Relaxed surfaces of SiGeLiPd4 (P4/mmm)

Miller indices refer to the conventional cell with roughly a = 4.0 Å, c = 6.1 Å. A slab's termination, or an adsorbate's site, needn't be the most stable one. Unless it was free, the lattice is the bulk crystal's, which may come from another functional.

A (112) slab (4 Ge, 4 Li, 16 Pd and 4 Si atoms), relaxed in RPBE:
28
Lattice="5.7119 0 0 0 8.6575 0 0 0 20.919" pbc="T T F"
Li 0 2.749 6.77
Ge 2.856 2.681 7.215
Pd 1.469 0.431 7.278
Pd 4.243 0.431 7.278
Si 2.856 7.021 7.328
Pd 1.491 4.939 7.497
Pd 4.221 4.939 7.497
Ge 0 0.65 9.344
Li 2.856 0.656 9.361
Si 0 4.978 9.417
Pd 1.425 7.06 9.381
Pd 4.287 7.06 9.381
Pd 1.417 2.877 9.462
Pd 4.295 2.877 9.462
Pd 1.431 0.834 11.537
Pd 4.281 0.834 11.537
Si 2.856 2.916 11.502
Pd 1.439 5.016 11.457
Pd 4.273 5.016 11.457
Li 0 7.238 11.558
Ge 2.856 7.244 11.575
Pd 1.365 2.955 13.422
Pd 4.347 2.955 13.422
Si 0 0.873 13.591
Pd 1.387 7.463 13.641
Pd 4.325 7.463 13.641
Ge 0 5.213 13.703
Li 2.856 5.145 14.149

A (112) slab with O added as an adsorbate (4 Ge, 4 Li, 1 O, 16 Pd and 4 Si atoms), relaxed in RPBE with the first 14 atoms held:
29
Lattice="5.7119 0 0 0 8.6575 0 0 0 20.919" pbc="T T F"
Li 0 2.749 5.52
Pd 1.469 0.431 6.028
Pd 4.243 0.431 6.028
Ge 2.856 2.681 5.965
Si 2.856 7.021 6.078
Pd 1.491 4.939 6.247
Pd 4.221 4.939 6.247
Ge 0 0.65 8.094
Li 2.856 0.656 8.111
Pd 1.425 7.06 8.131
Pd 4.287 7.06 8.131
Pd 1.417 2.877 8.212
Pd 4.295 2.877 8.212
Si 0 4.978 8.167
Si 2.856 2.915 10.24
Pd 1.446 5.028 10.176
Pd 4.264 5.027 10.176
Pd 1.424 0.832 10.344
Pd 4.291 0.835 10.345
Li 0 7.261 10.279
Ge 2.857 7.284 10.267
Pd 1.375 3.054 12.122
Pd 4.33 3.054 12.126
Si 0.002 0.581 12.382
Ge 5.709 5.188 12.389
Pd 1.424 7.289 12.36
Pd 4.286 7.292 12.362
Li 2.853 5.038 13.071
O 0.004 1.701 13.55

A (112) slab with O added as an adsorbate (4 Ge, 4 Li, 1 O, 16 Pd and 4 Si atoms), relaxed in RPBE with the first 14 atoms held:
29
Lattice="5.7119 0 0 0 8.6575 0 0 0 20.919" pbc="T T F"
Li 0 2.749 5.52
Pd 1.469 0.431 6.028
Pd 4.243 0.431 6.028
Ge 2.856 2.681 5.965
Si 2.856 7.021 6.078
Pd 1.491 4.939 6.247
Pd 4.221 4.939 6.247
Ge 0 0.65 8.094
Li 2.856 0.656 8.111
Pd 1.425 7.06 8.131
Pd 4.287 7.06 8.131
Pd 1.417 2.877 8.212
Pd 4.295 2.877 8.212
Si 0 4.978 8.167
Si 2.876 2.929 10.227
Pd 1.465 4.997 10.175
Pd 4.293 5.052 10.239
Pd 1.431 0.819 10.257
Pd 4.267 0.853 10.28
Li 0.057 7.236 10.342
Ge 2.844 7.238 10.325
Pd 1.446 2.912 12.164
Pd 4.361 2.999 12.206
Si 5.687 0.973 12.299
Pd 4.355 7.523 12.344
Ge 0.098 5.117 12.452
Pd 1.447 7.765 12.481
Li 2.878 5.21 13.318
O 1.214 5.907 13.652

A (112) slab with CO added as an adsorbate (1 C, 4 Ge, 4 Li, 1 O, 16 Pd and 4 Si atoms), relaxed in RPBE with the first 14 atoms held:
30
Lattice="5.7119 0 0 0 8.6575 0 0 0 20.919" pbc="T T F"
Li 0 2.749 5.52
Pd 1.469 0.431 6.028
Pd 4.243 0.431 6.028
Ge 2.856 2.681 5.965
Si 2.856 7.021 6.078
Pd 1.491 4.939 6.247
Pd 4.221 4.939 6.247
Ge 0 0.65 8.094
Li 2.856 0.656 8.111
Pd 1.425 7.06 8.131
Pd 4.287 7.06 8.131
Pd 1.417 2.877 8.212
Pd 4.295 2.877 8.212
Si 0 4.978 8.167
Si 2.856 2.879 10.243
Pd 1.448 5.012 10.196
Pd 4.264 5.011 10.196
Pd 1.431 0.777 10.284
Pd 4.281 0.777 10.284
Li 0 7.211 10.347
Ge 2.856 7.224 10.298
Pd 1.367 2.92 12.153
Pd 4.343 2.92 12.154
Si 0 0.859 12.336
Ge 0 5.136 12.393
Pd 1.433 7.464 12.538
Pd 4.279 7.465 12.538
Li 2.856 5.088 12.925
C 2.856 7.486 14.073
O 2.856 7.626 15.236

A (112) slab with CO added as an adsorbate (1 C, 4 Ge, 4 Li, 1 O, 16 Pd and 4 Si atoms), relaxed in RPBE with the first 14 atoms held:
30
Lattice="5.7119 0 0 0 8.6575 0 0 0 20.919" pbc="T T F"
Li 0 2.749 5.52
Pd 1.469 0.431 6.028
Pd 4.243 0.431 6.028
Ge 2.856 2.681 5.965
Si 2.856 7.021 6.078
Pd 1.491 4.939 6.247
Pd 4.221 4.939 6.247
Ge 0 0.65 8.094
Li 2.856 0.656 8.111
Pd 1.425 7.06 8.131
Pd 4.287 7.06 8.131
Pd 1.417 2.877 8.212
Pd 4.295 2.877 8.212
Si 0 4.978 8.167
Pd 4.154 5.005 10.116
Pd 1.394 0.808 10.21
Pd 4.227 0.73 10.265
Si 2.886 2.855 10.326
Pd 1.321 4.863 10.325
Ge 2.786 7.157 10.31
Li 5.675 7.176 10.332
Pd 5.074 2.908 11.776
Si 0.086 0.672 12.296
Pd 1.384 7.27 12.417
Ge 5.515 5.303 12.472
Pd 4.22 7.473 12.461
Pd 2.43 1.542 12.623
Li 2.789 4.463 12.682
C 2.71 1.848 14.512
O 2.825 2.004 15.651
